Relaxed structures from a DFT study of a regular O atom near the interface of amorphous SiO2 on amorphous InGaZnO4

They can include metastable forms and reference structures, such as a clean host or a free molecule. Learned potentials proposed many of the starting structures, and made any amorphous part.

A reaction's end (Ga20HIn20O150Si35Zn20, charge +1), relaxed in r2SCAN:
246
Lattice="11 0 0 0 11 0 0 0 26.3236" pbc="T T T"
O 6.904 4.587 0.039
O 4.783 10.321 0.035
Si 9.327 10.095 0.095
O 7.634 9.998 0.162
O 6.703 1.912 0.259
O 9.765 0.581 0.37
O 4.634 3.808 0.506
O 1.569 7.488 0.501
Zn 8.856 2.173 0.612
Zn 0.472 5.797 0.637
Ga 6.294 0.195 0.721
O 2.167 2.544 0.754
O 2.135 10.486 0.812
In 5.421 5.834 0.983
O 9.575 6.066 0.998
O 6.678 7.491 1.152
O 10.012 9.074 1.183
In 8.669 7.599 1.944
Ga 0.923 8.725 1.936
Zn 2.973 3.92 2.034
In 1.912 1.025 2.229
O 9.031 3.25 2.183
O 1.054 4.752 2.229
O 6.08 10.826 2.479
O 4.299 5.407 2.69
Zn 4.65 9.405 2.738
O 2.703 8.469 2.832
Ga 10.674 3.625 2.889
O 6.001 2.86 3.133
O 10.933 7.487 3.095
O 0.747 10.264 3.141
O 0.43 2.022 3.317
O 3.531 10.939 3.334
O 3.135 2.547 3.457
Zn 7.861 2.51 3.508
O 8.164 8.572 3.698
Ga 5.566 4.516 3.803
Zn 3.653 7.01 3.762
O 7.02 5.644 3.915
Zn 7.411 10.314 3.882
In 5.047 1.229 4.018
Zn 0.768 5.924 3.97
O 8.566 0.843 4.249
O 5.141 8.219 4.246
Ga 2.256 9.863 4.168
O 10.342 4.536 4.518
In 10.652 0.625 4.677
In 9.956 8.203 4.825
O 2.421 6.141 4.938
Zn 6.831 7.414 4.894
Ga 2.576 2.227 5.201
O 6.146 10.885 5.272
O 1.772 0.571 5.391
In 8.382 4.954 5.418
O 4.773 4.594 5.458
O 7.286 3.15 5.555
O 2.677 9.012 5.707
O 10.631 9.849 5.782
O 4.283 1.915 5.926
O 8.594 6.974 5.868
Zn 5.024 9.316 5.977
O 0.202 6.996 6.1
O 10.124 1.873 6.323
O 1.872 3.58 6.276
Ga 3.165 4.996 6.297
In 7.944 1.256 6.381
Zn 10.878 3.668 6.358
Ga 1.902 7.542 6.527
Ga 5.629 3.505 6.746
O 6.213 7.937 6.933
O 9.458 4.78 7.3
In 2.007 10.495 7.259
O 3.032 6.406 7.448
O 8.191 10.483 7.425
Ga 10.021 6.626 7.523
O 6.152 1.829 7.621
O 6.616 4.909 7.641
O 4.25 10.149 7.581
Ga 4.522 0.967 7.68
Zn 10.057 9.83 7.658
O 4.014 3.919 7.911
Ga 7.526 8.823 7.871
O 2.756 1.28 8.186
O 1.571 8.622 8.172
O 9.226 8.124 8.29
Zn 10.377 1.666 8.361
Zn 5.667 6.604 8.365
O 0.335 0.005 8.471
O 8.502 2.219 8.458
Ga 2.408 3.045 8.467
Ga 7.969 4.027 8.612
O 0.569 3.259 8.747
O 0.375 6.154 8.784
Ga 6.83 1.465 9.427
In 2.293 6.967 9.408
O 4.36 7.628 9.494
O 6.849 9.094 9.579
O 5.041 0.715 9.691
Ga 10.783 4.675 9.672
In 4.768 9.609 9.747
O 6.632 3.3 9.927
Zn 4.849 4.114 9.859
O 8.948 4.906 9.932
Zn 0.939 9.653 9.989
O 3.142 3.039 10.256
O 6.274 6.09 10.419
O 3.479 5.562 10.587
O 2.852 10.12 10.737
O 10.314 10.328 10.837
O 7.683 0.691 10.867
In 8.373 9.603 10.886
In 3.155 1.126 10.981
O 1.39 8.006 11.089
Ga 7.923 5.85 11.217
O 0.542 4.972 11.332
Ga 4.778 6.732 11.32
O 9.772 2.527 11.406
Zn 2.371 4.27 11.542
O 8.96 7.307 11.65
Ga 10.574 0.899 11.802
In 7.741 2.674 11.813
O 1.273 1.6 11.951
O 4.763 8.499 12.043
In 0.14 6.906 12.345
O 5.712 2.51 12.353
Zn 10.573 3.833 12.615
O 7.604 4.655 12.588
In 2.697 8.93 12.725
O 7.566 9.464 12.803
O 3.606 1.113 13.062
O 4.573 5.726 13.083
O 9.926 0.06 13.385
O 2.185 6.867 13.392
Si 5.112 1.537 13.541
O 2.458 4.171 13.472
Zn 8.511 7.899 13.547
Ga 5.758 9.196 13.529
Zn 7.909 0.212 13.636
O 10.215 5.5 13.631
O 5.929 0.129 13.655
O 10.403 8.393 13.679
O 1.37 10.168 13.746
In 5.961 4.227 13.905
Si 3.118 5.63 13.898
In 1.892 2.026 13.976
O 8.211 2.097 13.992
O 10.851 2.681 14.146
Si 10.832 9.891 14.122
O 6.663 7.776 14.426
O 4.078 9.191 14.517
O 5.111 2.532 14.79
Si 9.452 2.537 14.967
Si 9.751 5.442 15.179
O 8.663 6.643 15.433
O 9.074 4.019 15.527
O 6.348 5.316 15.548
O 3.424 5.665 15.492
Si 7.011 6.739 15.641
O 10.364 10.026 15.685
O 2.117 2.019 15.954
O 0.053 5.654 16.102
Si 4.052 9.679 16.078
O 9.69 1.535 16.211
O 5.378 10.584 16.266
O 2.738 10.506 16.5
O 7.898 10.713 16.513
Si 9.499 10.989 16.645
Si 3.605 5.126 17.009
Si 2.476 1 17.116
O 4.408 3.748 17.056
O 6.663 7.41 17.074
O 4.225 8.466 17.128
Si 6.507 0.163 17.238
O 6.335 1.769 17.366
O 2.109 4.957 17.639
Si 0.586 5.498 17.602
Si 4.98 2.51 17.884
Si 5.267 7.501 17.891
O 3.804 1.408 17.98
O 4.464 6.108 17.988
O 1.284 0.955 18.21
O 0.542 6.992 18.249
O 9.957 10.736 18.168
O 10.61 4.523 18.463
O 6.403 10.536 18.737
Si 10.939 0.695 19.027
O 10.072 2.043 19.283
O 5.38 3.058 19.377
O 5.722 8.064 19.368
O 2.582 8.077 19.608
Si 10.363 3.553 19.728
Si 1.118 7.375 19.689
Si 5.841 9.607 19.918
O 0.316 0.021 20.442
O 3.157 4.029 20.423
O 4.315 9.921 20.393
O 1.306 6.012 20.533
O 0.138 8.387 20.482
Si 4.732 3.812 20.613
O 0.689 3.476 20.651
O 9.16 4.117 20.684
O 5.321 5.322 20.848
Si 3.29 8.785 20.881
Si 1.778 4.57 21.032
Si 0.588 9.71 21.32
O 6.698 9.823 21.27
O 2.147 9.515 21.746
O 3.985 7.567 21.777
O 5.018 3.008 21.991
Si 5.071 6.421 21.971
Si 8.872 3.959 22.263
O 6.485 6.952 22.433
O 7.607 2.982 22.497
O 1.933 4.746 22.636
O 10.799 9.836 22.702
O 8.901 8.04 22.834
Si 6.735 10.364 22.815
O 6.069 0.844 23.004
Si 6.165 2.437 22.979
O 10.204 3.446 23.016
O 8.529 5.396 22.994
O 8.312 10.601 23.134
Si 7.88 6.875 23.228
O 4.425 5.44 23.353
Si 9.427 9.476 23.42
H 5.012 4.683 23.614
O 6.067 9.323 23.83
Si 2.779 5.068 23.926
O 5.79 3.152 24.42
Si 10.59 3.451 24.596
O 2.403 6.457 24.616
O 0.736 2.338 24.843
O 2.917 3.733 24.801
O 7.581 6.909 24.825
O 9.703 9.396 24.999
O 3.03 0.97 25.134
O 2.853 9.128 25.08
O 10.982 4.93 25.183
O 9.146 3.212 25.335
Si 2.234 2.373 25.472
In 8.727 5.29 25.669
Si 2.772 7.624 25.709
In 6.202 8.479 25.666
Si 3.182 10.514 25.905
Si 5.955 3.282 26.065
O 4.319 7.277 26.168

A reaction's end (Ga20HIn20O150Si35Zn20, charge +1), relaxed in r2SCAN:
246
Lattice="11 0 0 0 11 0 0 0 26.3236" pbc="T T T"
O 4.812 10.306 0.006
Si 9.353 10.062 0.091
O 7.661 9.969 0.171
O 6.769 1.87 0.289
O 9.818 0.542 0.364
O 1.568 7.486 0.539
Zn 8.955 2.146 0.64
O 4.667 3.756 0.578
Zn 0.47 5.797 0.622
Ga 6.322 0.145 0.731
O 2.216 2.554 0.704
O 2.172 10.491 0.802
In 5.439 5.823 0.979
O 9.566 6.021 1.007
O 6.713 7.453 1.14
O 10.029 9.038 1.177
In 8.687 7.568 1.954
Ga 0.92 8.704 1.953
Zn 2.947 3.931 2.059
In 1.923 1.028 2.202
O 9.024 3.243 2.195
O 1.05 4.746 2.224
O 6.075 10.799 2.485
O 4.304 5.403 2.684
O 2.705 8.467 2.848
Zn 4.635 9.393 2.75
Ga 10.67 3.626 2.89
O 6 2.848 3.127
O 10.924 7.472 3.107
O 0.75 10.258 3.129
O 0.418 2.005 3.272
O 3.53 10.941 3.334
O 3.122 2.544 3.453
Zn 7.859 2.497 3.52
O 8.165 8.558 3.696
Ga 5.564 4.506 3.802
Zn 3.655 7.001 3.765
O 7.021 5.629 3.912
Zn 7.409 10.295 3.891
In 5.05 1.218 4.022
Zn 0.76 5.916 3.987
O 8.564 0.827 4.248
Ga 2.251 9.871 4.171
O 5.142 8.208 4.256
O 10.344 4.523 4.523
In 10.652 0.622 4.663
In 9.95 8.2 4.834
O 2.422 6.13 4.936
Zn 6.832 7.403 4.896
Ga 2.577 2.222 5.202
O 6.145 10.875 5.276
O 1.767 0.57 5.385
In 8.38 4.942 5.421
O 7.284 3.137 5.55
O 4.77 4.583 5.455
O 2.673 9.012 5.708
O 10.634 9.848 5.778
O 4.282 1.907 5.922
O 8.59 6.962 5.866
Zn 5.023 9.305 5.987
O 0.202 6.988 6.097
O 10.124 1.863 6.317
O 1.871 3.575 6.274
Ga 3.164 4.992 6.3
In 7.946 1.248 6.384
Zn 10.878 3.657 6.372
Ga 1.899 7.54 6.528
Ga 5.625 3.498 6.747
O 6.215 7.932 6.942
O 9.456 4.773 7.299
In 2.002 10.49 7.26
O 3.033 6.405 7.447
O 8.192 10.474 7.424
Ga 10.021 6.617 7.523
O 6.148 1.823 7.618
O 6.614 4.902 7.635
O 4.245 10.143 7.585
Ga 4.518 0.96 7.685
Zn 10.058 9.822 7.655
O 4.01 3.915 7.908
Ga 7.525 8.819 7.885
O 2.749 1.279 8.176
O 1.562 8.617 8.169
O 9.227 8.116 8.284
Zn 10.37 1.658 8.364
Zn 5.662 6.6 8.369
O 0.331 0 8.472
O 8.498 2.217 8.454
Ga 2.402 3.043 8.466
Ga 7.963 4.024 8.615
O 0.56 3.256 8.742
O 0.377 6.144 8.779
Ga 6.82 1.467 9.426
In 2.288 6.968 9.408
O 4.354 7.627 9.493
O 6.85 9.096 9.591
O 5.031 0.715 9.69
Ga 10.777 4.671 9.674
In 4.766 9.607 9.759
O 6.627 3.3 9.926
Zn 4.842 4.111 9.863
O 8.942 4.913 9.927
Zn 0.927 9.657 9.996
O 3.132 3.037 10.253
O 6.267 6.088 10.42
O 3.474 5.559 10.586
O 2.843 10.122 10.737
O 10.306 10.339 10.844
O 7.672 0.695 10.861
In 8.364 9.619 10.909
In 3.143 1.127 10.986
O 1.38 8.008 11.085
Ga 7.917 5.848 11.219
O 0.532 4.976 11.332
Ga 4.771 6.731 11.323
O 9.762 2.532 11.407
Zn 2.36 4.27 11.539
O 8.951 7.306 11.658
Ga 10.566 0.907 11.815
In 7.732 2.661 11.824
O 1.266 1.609 11.954
O 4.759 8.505 12.033
O 5.698 2.511 12.35
In 0.133 6.913 12.35
Zn 10.558 3.845 12.617
O 7.601 4.649 12.586
In 2.69 8.936 12.726
O 7.569 9.474 12.828
O 3.595 1.112 13.062
O 4.562 5.728 13.083
O 9.916 0.066 13.396
O 2.178 6.873 13.387
Si 5.101 1.538 13.54
O 2.448 4.174 13.467
Ga 5.751 9.199 13.524
O 10.225 5.509 13.647
Zn 8.503 7.894 13.554
O 5.922 0.134 13.655
Zn 7.902 0.208 13.708
O 10.397 8.4 13.684
O 1.361 10.175 13.743
In 5.949 4.225 13.899
Si 3.106 5.632 13.898
In 1.885 2.034 13.981
O 8.203 2.104 14.005
O 10.842 2.691 14.141
Si 10.826 9.898 14.129
O 6.631 7.756 14.401
O 4.069 9.209 14.503
O 5.096 2.534 14.787
Si 9.45 2.552 14.972
Si 9.743 5.457 15.189
O 8.641 6.654 15.413
O 9.07 4.031 15.532
O 6.34 5.302 15.544
O 3.398 5.663 15.492
Si 6.987 6.734 15.624
O 10.361 10.037 15.693
O 2.093 2.028 15.961
O 0.019 5.684 16.14
Si 4.04 9.689 16.068
O 9.703 1.554 16.215
O 5.366 10.591 16.27
O 2.726 10.518 16.484
O 7.886 10.759 16.459
Si 9.492 0.009 16.641
Si 3.572 5.126 17.014
O 6.636 7.41 17.049
Si 2.456 1.003 17.117
O 4.378 3.75 17.058
O 4.2 8.463 17.098
Si 6.502 0.185 17.226
O 6.308 1.787 17.377
O 2.076 4.948 17.645
Si 0.561 5.513 17.637
Si 4.949 2.522 17.902
Si 5.243 7.505 17.872
O 3.779 1.411 17.986
O 4.433 6.116 17.979
O 1.26 0.935 18.205
O 9.914 10.758 18.173
O 0.55 7 18.29
O 10.565 4.562 18.509
O 6.457 10.545 18.719
Si 10.914 0.706 19.031
O 10.07 2.067 19.283
O 5.716 8.086 19.327
O 5.333 3.078 19.394
O 2.593 8.125 19.595
Si 1.148 7.397 19.719
Si 10.319 3.573 19.759
Si 5.859 9.617 19.885
O 4.338 9.985 20.334
O 0.276 0.043 20.453
O 3.103 4.001 20.474
O 0.16 8.408 20.505
Si 4.69 3.856 20.625
O 1.355 6.053 20.59
O 0.623 3.541 20.707
O 9.07 4.063 20.712
O 5.266 5.357 20.832
Si 3.327 8.843 20.853
Si 1.752 4.591 21.104
O 6.719 9.797 21.243
Si 0.61 9.739 21.325
O 4.054 7.668 21.733
O 2.18 9.591 21.713
O 4.984 3.002 21.991
Si 5.028 6.418 22.027
Si 8.843 3.97 22.304
O 6.498 6.943 22.391
O 7.553 3.048 22.677
O 1.892 4.729 22.715
O 10.833 9.84 22.72
O 8.906 8.046 22.818
Si 6.763 10.331 22.782
O 6.08 0.815 22.936
Si 6.118 2.398 22.931
O 10.174 3.425 23.024
O 8.567 5.419 23.023
O 8.334 10.6 23.112
Si 7.865 6.89 23.206
O 4.386 5.557 23.288
Si 9.447 9.47 23.407
O 6.097 9.323 23.826
Si 2.938 5.087 23.865
O 5.557 2.927 24.506
H 4.555 3.21 24.459
Si 10.609 3.47 24.589
O 3.139 3.626 24.675
O 0.811 2.409 24.792
O 2.414 6.309 24.782
O 7.591 6.925 24.815
O 9.709 9.375 24.989
O 3.052 0.931 25.098
O 2.864 9.075 25.093
O 10.949 4.963 25.168
Si 2.295 2.356 25.427
O 9.195 3.19 25.369
In 8.747 5.302 25.629
Si 2.782 7.574 25.749
In 6.22 8.452 25.651
Si 3.205 10.479 25.889
Si 5.99 3.223 26.181
O 4.338 7.284 26.224
O 6.898 4.559 26.254

A reaction's end (Ga20HIn20O150Si35Zn20, charge +1), relaxed in r2SCAN:
246
Lattice="11 0 0 0 11 0 0 0 26.3236" pbc="T T T"
O 4.8 10.284 0.007
Si 9.345 10.081 0.104
O 7.649 9.979 0.18
O 9.789 0.561 0.4
O 6.729 1.892 0.396
O 1.605 7.443 0.518
Zn 8.854 2.145 0.642
O 4.635 3.755 0.554
Zn 0.439 5.764 0.617
Ga 6.297 0.161 0.75
O 2.153 2.512 0.739
O 2.156 10.452 0.812
O 9.534 6.073 0.928
In 5.421 5.794 0.956
O 6.618 7.49 1.133
O 10.025 9.041 1.174
In 8.638 7.585 1.911
Ga 0.934 8.692 1.94
Zn 2.976 3.89 2.014
In 1.905 1 2.219
O 9.024 3.251 2.195
O 1.042 4.728 2.209
O 6.062 10.775 2.498
O 4.297 5.405 2.675
O 2.715 8.45 2.839
Zn 4.64 9.377 2.771
Ga 10.674 3.602 2.889
O 10.94 7.451 3.079
O 0.746 10.235 3.134
O 5.987 2.841 3.153
O 0.418 1.991 3.305
O 3.521 10.926 3.342
O 3.117 2.533 3.453
Zn 7.849 2.498 3.508
O 8.16 8.551 3.671
Ga 5.555 4.506 3.798
Zn 3.656 6.986 3.775
O 7.017 5.625 3.9
Zn 7.408 10.291 3.896
In 5.039 1.208 4.03
Zn 0.776 5.895 3.958
O 8.553 0.83 4.247
Ga 2.246 9.853 4.176
O 5.138 8.194 4.277
O 10.351 4.515 4.519
In 10.639 0.609 4.675
In 9.954 8.175 4.799
O 2.415 6.119 4.94
Zn 6.832 7.394 4.895
Ga 2.563 2.211 5.198
O 6.145 10.869 5.284
O 1.757 0.555 5.394
In 8.388 4.937 5.401
O 4.766 4.584 5.455
O 7.284 3.143 5.563
O 2.668 8.999 5.712
O 8.585 6.958 5.846
O 10.605 9.828 5.762
O 4.267 1.898 5.926
Zn 5.026 9.299 5.998
O 0.194 6.985 6.095
O 10.115 1.857 6.324
O 1.865 3.563 6.282
Ga 3.159 4.981 6.303
In 7.936 1.247 6.385
Zn 10.871 3.652 6.369
Ga 1.891 7.528 6.529
Ga 5.629 3.504 6.747
O 6.217 7.932 6.953
O 9.448 4.773 7.294
In 2.005 10.483 7.266
O 3.026 6.397 7.449
O 8.19 10.482 7.44
Ga 10.017 6.614 7.519
O 6.141 1.826 7.62
O 6.605 4.906 7.646
Zn 10.055 9.81 7.642
O 4.243 10.143 7.59
Ga 4.511 0.963 7.685
O 4.004 3.908 7.907
Ga 7.523 8.825 7.891
O 2.744 1.271 8.191
O 1.559 8.611 8.171
O 9.222 8.11 8.281
Zn 10.362 1.65 8.366
Zn 5.668 6.603 8.378
O 8.493 2.22 8.46
Ga 2.394 3.037 8.462
O 0.323 10.989 8.466
Ga 7.962 4.029 8.612
O 0.554 3.249 8.747
O 0.374 6.141 8.777
Ga 6.819 1.472 9.427
In 2.287 6.963 9.408
O 4.351 7.631 9.497
O 6.849 9.102 9.599
O 5.031 0.718 9.695
Ga 10.776 4.67 9.674
In 4.764 9.611 9.761
O 6.623 3.305 9.929
Zn 4.837 4.109 9.855
O 8.942 4.913 9.928
Zn 0.925 9.656 9.993
O 3.127 3.038 10.252
O 6.275 6.103 10.42
O 3.48 5.559 10.587
O 2.841 10.126 10.741
O 7.671 0.705 10.867
In 8.365 9.633 10.908
O 10.311 10.345 10.852
In 3.142 1.131 10.991
O 1.383 8.008 11.086
Ga 7.922 5.857 11.217
O 0.536 4.981 11.331
Ga 4.775 6.736 11.321
O 9.767 2.537 11.412
Zn 2.362 4.271 11.539
O 8.957 7.313 11.659
Ga 10.573 0.914 11.82
In 7.735 2.674 11.819
O 1.27 1.618 11.968
O 4.763 8.51 12.037
In 0.133 6.917 12.347
O 5.704 2.525 12.358
Zn 10.567 3.849 12.616
O 7.604 4.66 12.587
In 2.693 8.937 12.722
O 7.571 9.483 12.828
O 3.599 1.125 13.07
O 4.568 5.736 13.083
O 9.922 0.074 13.402
O 2.183 6.876 13.395
Si 5.105 1.55 13.546
O 2.454 4.178 13.469
Ga 5.754 9.211 13.524
O 10.219 5.515 13.641
Zn 8.505 7.905 13.552
O 5.927 0.146 13.657
Zn 7.906 0.22 13.705
O 10.4 8.406 13.684
O 1.369 10.177 13.741
In 5.956 4.235 13.901
Si 3.114 5.636 13.899
In 1.895 2.046 13.997
O 8.211 2.116 14.005
O 10.853 2.705 14.149
Si 10.835 9.902 14.126
O 6.636 7.775 14.413
O 4.07 9.221 14.504
O 5.099 2.546 14.795
Si 9.456 2.564 14.971
Si 9.745 5.468 15.185
O 8.645 6.665 15.419
O 9.076 4.042 15.538
O 6.345 5.314 15.547
O 3.419 5.652 15.492
Si 6.992 6.746 15.63
O 10.383 10.043 15.693
O 2.105 2.044 15.982
O 0.03 5.701 16.123
Si 4.045 9.704 16.067
O 9.712 1.564 16.213
O 5.375 10.6 16.263
O 7.9 10.76 16.434
O 2.74 10.537 16.499
Si 9.504 0.017 16.627
Si 3.587 5.121 17.015
Si 2.474 1.021 17.14
O 4.414 3.758 17.092
O 6.639 7.414 17.062
O 4.207 8.477 17.097
Si 6.522 0.183 17.211
O 6.334 1.782 17.378
O 2.083 4.939 17.627
Si 0.577 5.527 17.616
Si 4.988 2.523 17.924
Si 5.239 7.512 17.872
O 3.803 1.425 18.007
O 4.424 6.128 17.985
O 1.281 0.939 18.235
O 9.918 10.771 18.162
O 0.594 7.022 18.26
O 10.575 4.59 18.495
O 6.487 10.522 18.696
Si 10.911 0.716 19.027
O 10.075 2.085 19.268
O 5.699 8.08 19.343
O 5.417 3.07 19.416
O 2.628 8.18 19.582
Si 10.312 3.596 19.739
Si 1.207 7.402 19.687
Si 5.883 9.62 19.877
O 3.096 3.821 20.306
O 4.372 10.028 20.335
O 0.228 0.022 20.447
O 1.495 6.027 20.486
O 0.21 8.364 20.523
Si 4.666 3.768 20.636
O 0.61 3.56 20.696
O 9.083 4.107 20.694
Si 3.331 8.915 20.843
O 5.06 5.339 20.892
Si 1.825 4.54 20.968
O 6.751 9.77 21.228
Si 0.6 9.731 21.321
O 2.182 9.652 21.697
O 4.04 7.733 21.762
O 4.945 3.019 22.041
Si 5.026 6.499 21.966
Si 8.822 3.942 22.28
O 6.512 6.916 22.329
O 7.527 3.025 22.544
O 2.107 4.701 22.555
O 10.83 9.807 22.719
O 8.902 8.031 22.842
Si 6.759 10.35 22.758
O 6.064 0.813 22.869
Si 6.098 2.412 23.002
O 10.154 3.396 23.015
O 8.55 5.394 23.03
O 8.332 10.598 23.104
Si 7.863 6.87 23.201
Si 9.438 9.47 23.413
O 4.418 5.703 23.468
O 6.098 9.308 23.784
Si 2.801 5.051 23.916
H 4.673 6.236 24.265
O 5.749 2.887 24.515
Si 10.566 3.4 24.59
O 2.27 6.405 24.605
O 0.743 2.312 24.813
O 2.915 3.729 24.81
O 7.51 6.893 24.79
O 9.698 9.397 24.996
O 3.026 0.938 25.127
O 2.856 9.086 25.078
O 10.945 4.888 25.167
O 9.135 3.154 25.347
Si 2.235 2.35 25.456
In 8.698 5.25 25.606
In 6.226 8.496 25.637
Si 2.741 7.568 25.663
O 4.337 7.12 25.928
Si 3.188 10.483 25.896
Si 5.943 3.205 26.095
O 6.871 4.55 26.297

A reaction's end (Ga20HIn20O150Si35Zn20, charge +1), relaxed in r2SCAN:
246
Lattice="11 0 0 0 11 0 0 0 26.3236" pbc="T T T"
O 4.823 10.263 0.005
Si 9.391 10.101 0.105
O 7.694 10.014 0.222
O 9.857 0.57 0.415
O 6.756 1.89 0.393
O 1.58 7.444 0.505
Zn 8.884 2.143 0.626
O 4.697 3.771 0.568
Zn 0.437 5.73 0.62
O 2.188 2.526 0.737
Ga 6.295 0.173 0.76
O 2.18 10.458 0.808
O 9.531 6.056 0.929
In 5.55 5.738 1.046
O 6.614 7.509 1.111
O 10.063 9.038 1.157
In 8.679 7.585 1.909
Zn 2.983 3.895 2.011
Ga 0.924 8.696 1.952
In 1.903 1.008 2.205
O 9.027 3.237 2.193
O 1.04 4.727 2.218
O 6.048 10.778 2.502
O 4.292 5.404 2.678
O 2.697 8.447 2.835
Zn 4.623 9.383 2.768
Ga 10.671 3.598 2.892
O 10.918 7.452 3.083
O 0.74 10.244 3.13
O 5.976 2.828 3.156
O 0.426 1.993 3.312
O 3.508 10.926 3.345
O 3.119 2.538 3.458
Zn 7.841 2.491 3.495
O 8.154 8.56 3.644
Ga 5.532 4.481 3.819
O 6.993 5.611 3.85
Zn 3.638 6.986 3.778
Zn 7.397 10.293 3.896
In 5.026 1.202 4.04
Zn 0.757 5.895 3.965
O 8.543 0.83 4.249
Ga 2.231 9.863 4.183
O 5.126 8.19 4.266
O 10.337 4.512 4.517
In 10.631 0.61 4.674
In 9.93 8.176 4.808
O 2.4 6.117 4.941
Zn 6.815 7.39 4.862
Ga 2.551 2.211 5.197
O 6.133 10.86 5.287
O 1.749 0.551 5.398
In 8.372 4.936 5.383
O 4.755 4.592 5.47
O 7.267 3.148 5.56
O 2.658 8.992 5.709
O 8.543 6.955 5.807
O 10.602 9.825 5.757
O 4.255 1.899 5.931
Zn 5.017 9.291 6.004
O 0.171 6.979 6.095
O 10.105 1.856 6.323
O 1.85 3.562 6.279
Ga 3.141 4.98 6.311
In 7.929 1.252 6.387
Zn 10.857 3.652 6.373
Ga 1.871 7.528 6.529
Ga 5.615 3.505 6.76
O 6.203 7.933 6.958
O 9.432 4.778 7.283
In 1.999 10.479 7.272
O 8.187 10.478 7.428
O 3.006 6.398 7.45
Ga 10.019 6.6 7.537
O 6.132 1.825 7.62
Zn 10.05 9.805 7.639
O 4.229 10.141 7.592
Ga 4.501 0.96 7.691
O 6.592 4.907 7.652
O 3.989 3.909 7.91
Ga 7.512 8.827 7.89
O 2.733 1.27 8.194
O 1.538 8.607 8.168
O 9.21 8.101 8.259
Zn 10.351 1.645 8.369
Zn 5.665 6.606 8.385
O 8.484 2.223 8.456
Ga 2.384 3.034 8.472
O 0.313 10.986 8.466
Ga 7.951 4.031 8.614
O 0.542 3.245 8.748
O 0.371 6.129 8.785
Ga 6.807 1.476 9.43
In 2.281 6.966 9.412
O 4.343 7.632 9.499
O 6.848 9.107 9.601
O 5.022 0.717 9.694
Ga 10.77 4.659 9.688
In 4.76 9.61 9.771
O 6.615 3.307 9.93
Zn 4.83 4.111 9.864
O 8.936 4.919 9.923
Zn 0.914 9.659 10.003
O 3.12 3.037 10.256
O 6.268 6.105 10.422
O 3.474 5.559 10.588
O 2.832 10.125 10.741
O 7.663 0.707 10.863
In 8.355 9.641 10.924
O 10.301 10.353 10.853
In 3.131 1.13 10.995
O 1.374 8.009 11.086
Ga 7.916 5.855 11.22
O 0.531 4.978 11.338
Ga 4.768 6.736 11.327
O 9.76 2.541 11.414
Zn 2.359 4.271 11.546
O 8.95 7.312 11.66
Ga 10.566 0.918 11.829
In 7.729 2.665 11.831
O 1.263 1.621 11.972
O 4.758 8.515 12.035
O 5.695 2.518 12.353
In 0.129 6.918 12.352
Zn 10.56 3.849 12.627
O 7.598 4.655 12.586
In 2.689 8.939 12.732
O 7.571 9.487 12.845
O 3.591 1.117 13.07
O 4.563 5.734 13.08
O 9.913 0.074 13.405
O 2.18 6.877 13.392
Si 5.098 1.546 13.543
O 2.45 4.179 13.473
Ga 5.748 9.208 13.531
O 10.219 5.515 13.646
Zn 8.501 7.899 13.556
O 5.922 0.144 13.657
O 10.397 8.408 13.683
O 1.361 10.182 13.742
Zn 7.9 0.216 13.752
In 5.949 4.231 13.902
Si 3.111 5.636 13.901
In 1.892 2.044 14.004
O 8.207 2.118 14.016
Si 10.827 9.904 14.13
O 10.848 2.7 14.151
O 6.622 7.754 14.394
O 4.065 9.221 14.508
O 5.09 2.543 14.789
Si 9.455 2.566 14.982
Si 9.746 5.474 15.192
O 8.64 6.668 15.41
O 9.082 4.045 15.545
O 6.351 5.303 15.546
O 3.421 5.657 15.49
Si 6.985 6.74 15.623
O 10.372 10.042 15.695
O 2.101 2.045 15.986
O 0.029 5.719 16.129
Si 4.04 9.702 16.074
O 9.713 1.563 16.22
O 5.374 10.596 16.264
O 7.894 10.769 16.433
O 2.737 10.542 16.501
Si 9.5 0.016 16.637
Si 3.587 5.12 17.014
O 6.631 7.42 17.044
Si 2.47 1.024 17.147
O 4.405 3.752 17.076
O 4.198 8.473 17.101
Si 6.513 0.187 17.218
O 6.322 1.785 17.379
O 2.083 4.939 17.621
Si 0.578 5.526 17.622
Si 4.98 2.532 17.933
Si 5.239 7.51 17.871
O 3.796 1.43 18.016
O 4.432 6.122 17.977
O 1.269 0.941 18.233
O 9.916 10.761 18.168
O 0.597 7.009 18.285
O 10.574 4.571 18.478
O 6.481 10.529 18.701
Si 10.906 0.712 19.035
O 10.052 2.073 19.265
O 5.717 8.079 19.327
O 5.41 3.097 19.41
O 2.64 8.126 19.617
Si 10.323 3.583 19.729
Si 1.202 7.381 19.719
Si 5.885 9.61 19.876
O 3.116 3.892 20.332
O 4.375 9.997 20.343
O 0.238 0.027 20.456
O 1.428 6.012 20.544
O 0.21 8.376 20.523
Si 4.691 3.821 20.642
O 0.637 3.512 20.657
O 9.112 4.122 20.694
O 5.135 5.367 20.901
Si 3.354 8.87 20.872
Si 1.809 4.526 21.006
O 6.768 9.766 21.219
Si 0.623 9.733 21.323
O 2.199 9.637 21.701
O 4.061 7.715 21.798
O 4.96 3.023 22.026
Si 4.999 6.437 22.09
Si 8.847 3.954 22.276
O 6.5 6.914 22.399
O 7.547 3.045 22.542
O 2.02 4.628 22.604
O 10.86 9.808 22.73
Si 6.787 10.37 22.734
O 6.091 0.828 22.836
O 8.91 8.044 22.827
Si 6.114 2.426 22.98
O 10.18 3.401 23.004
O 8.582 5.402 23.045
O 8.362 10.617 23.077
Si 7.876 6.877 23.199
O 4.379 5.666 23.448
Si 9.455 9.479 23.396
O 6.131 9.353 23.795
Si 2.882 5.061 23.86
O 5.773 2.87 24.508
Si 10.601 3.389 24.575
O 2.229 6.403 24.558
O 0.787 2.318 24.806
O 2.954 3.762 24.829
O 7.595 6.922 24.81
H 4.492 6.569 25.015
O 9.688 9.412 24.988
O 3.069 0.953 25.137
O 2.856 9.092 25.076
O 10.946 4.881 25.177
O 9.169 3.126 25.327
Si 2.283 2.382 25.446
In 8.748 5.24 25.565
Si 2.622 7.577 25.593
In 6.384 8.54 25.613
O 4.297 7.049 25.865
Si 3.214 10.495 25.895
Si 5.98 3.204 26.075
O 6.931 4.538 26.279
